Relaxed crystal structures

AgPbI3 (R-3), relaxed in r2SCAN+rVV10:
{"group": "R-3", "cell": {"a": 7.929, "c": 21.178}, "sites": [["Ag", "6c", 0, 0, 0.0694], ["Pb", "6c", 0, 0, 0.3352], ["I", "18f", 0.3469, 0.0055, 0.09]]}

PbAuI3 (R-3), relaxed in r2SCAN+rVV10:
{"group": "R-3", "cell": {"a": 7.851, "c": 21.234}, "sites": [["Au", "6c", 0, 0, 0.0689], ["Pb", "6c", 0, 0, 0.3347], ["I", "18f", 0.343, 0.0038, 0.0907]]}

PbCuI3 (R-3), relaxed in r2SCAN+rVV10:
{"group": "R-3", "cell": {"a": 7.713, "c": 21.287}, "sites": [["Cu", "6c", 0, 0, 0.0631], ["Pb", "6c", 0, 0, 0.3329], ["I", "18f", 0.3208, -0.0016, 0.0885]]}

AgPbI3 (P-31m), relaxed in r2SCAN+rVV10:
{"group": "P-31m", "cell": {"a": 7.948, "c": 7.041}, "sites": [["Ag", "2e", 0, 0, 0.2085], ["Pb", "2c", "1/3", "2/3", 0], ["I", "6k", 0.3427, 0, 0.2692]]}

AgPbI3 (C2/m), relaxed in r2SCAN+rVV10:
{"group": "C2/m", "cell": {"a": 7.962, "b": 13.795, "c": 7.58, "beta": 110.95}, "sites": [["Ag", "4i", 0.0671, 0, 0.2102], ["Pb", "4g", 0, 0.3335, 0], ["I", "4i", 0.7459, 0, 0.2751], ["I", "8j", 0.259, 0.1717, 0.2628]]}

AgPbI3 (P21/m), relaxed in r2SCAN+rVV10:
{"group": "P2_1/m", "cell": {"a": 12.269, "b": 4.52, "c": 6.953, "beta": 90.61}, "sites": [["Ag", "2e", 0.4244, 0.75, -0.0051], ["Pb", "2e", 0.1624, 0.25, 0.0128], ["I", "2e", 0.3869, 0.25, 0.7459], ["I", "2e", 0.2628, 0.75, 0.2887], ["I", "2e", 0.0532, 0.75, 0.7365]]}

AgPbI3 (P21/m), relaxed in r2SCAN+rVV10:
{"group": "P2_1/m", "cell": {"a": 12.313, "b": 4.509, "c": 7.575, "beta": 115.48}, "sites": [["Ag", "2e", 0.4265, 0.75, 1.0176], ["Pb", "2e", 0.1709, 0.25, 0.0412], ["I", "2e", 0.3163, 0.25, 0.7643], ["I", "2e", 0.346, 0.75, 0.3203], ["I", "2e", 1.0003, 0.75, 0.7395]]}

Ag2PbSnI6 (R3), relaxed in r2SCAN+rVV10:
{"group": "R3", "cell": {"a": 7.88, "c": 21.155}, "sites": [["Ag", "3a", 0, 0, 0.07], ["Ag", "3a", 0, 0, 0.931], ["Pb", "3a", 0, 0, 0.3365], ["Sn", "3a", 0, 0, 0.6667], ["I", "9b", 0.351, 0.0103, 0.0911], ["I", "9b", 0.6529, -0.0008, 0.9117]]}

AgPbI3 (R-3), relaxed in r2SCAN+rVV10:
{"group": "R-3", "cell": {"a": 7.737, "c": 21.493}, "sites": [["Ag", "6c", 0, 0, 0.1633], ["Pb", "6c", 0, 0, 0.3417], ["I", "18f", 0.3372, 0.0165, 0.0884]]}

AgPb2AuI6 (Pm), relaxed in r2SCAN+rVV10:
{"group": "Pm", "cell": {"a": 12.194, "b": 4.442, "c": 6.952, "beta": 87.95}, "sites": [["Au", "1b", 0.4244, 0.5, 0.995], ["Ag", "1a", 0.5798, 0, 0.0651], ["Pb", "1a", 0.1941, 0, 0.0425], ["Pb", "1b", 0.8616, 0.5, 1.0408], ["I", "1a", 0.429, 0, 0.7504], ["I", "1b", 0.6382, 0.5, 0.302], ["I", "1b", 0.2989, 0.5, 0.3255], ["I", "1a", 0.7662, 0, 0.7691], ["I", "1b", 0.0882, 0.5, 0.7746], ["I", "1a", 0.981, 0, 0.3087]]}
